Relaxed point defects in Mg2HfRh3 (P-3m1)

Each is one defect in a periodic cell, named by the atoms that it adds and removes. Nearby atoms may have rearranged, and its site needn't be the most stable one. Unless it was free, the lattice is the bulk crystal's, which may come from another functional.

One interstitial He atom (HeHf6Mg12Rh18), relaxed in r2SCAN with the lattice free:
37
Lattice="6.7162 3.8643 0.0034 -0.0003 7.7292 0.0062 0.0003 0.0087 10.8965" pbc="T T T"
Rh 4.392 5.188 0.908
Rh 6.685 9.034 0.903
Rh 2.217 1.457 1.043
Mg 4.465 2.603 1.725
Mg 6.639 6.464 1.712
Mg 2.2 6.394 1.789
Rh 2.202 3.87 2.713
Rh 6.69 3.896 2.697
Rh 4.424 7.753 2.703
Hf 2.203 1.308 3.614
Hf 4.448 5.16 3.564
Hf 6.668 9.025 3.562
Rh 4.447 2.588 4.512
Rh 2.199 6.441 4.499
Rh 6.671 6.452 4.51
Mg 2.197 3.868 5.411
Mg 6.679 3.868 5.411
Mg 4.442 7.733 5.414
Rh 2.199 1.295 6.324
Rh 4.447 5.149 6.31
Rh 6.671 9.014 6.318
Hf 2.202 6.428 7.209
Hf 4.448 2.577 7.258
Hf 6.668 6.441 7.266
Rh 2.202 3.866 8.11
Rh 4.423 7.712 8.126
Rh 6.689 11.569 8.131
Mg 2.201 1.345 9.029
Mg 4.466 5.133 9.098
Mg 6.638 9.001 9.117
Rh 2.217 6.273 9.783
Rh 4.392 2.547 9.915
Rh 6.684 6.431 9.926
He 1.734 7.749 10.843
Mg 2.19 3.87 10.86
Mg 6.442 3.872 10.861
Mg 4.492 7.737 10.863
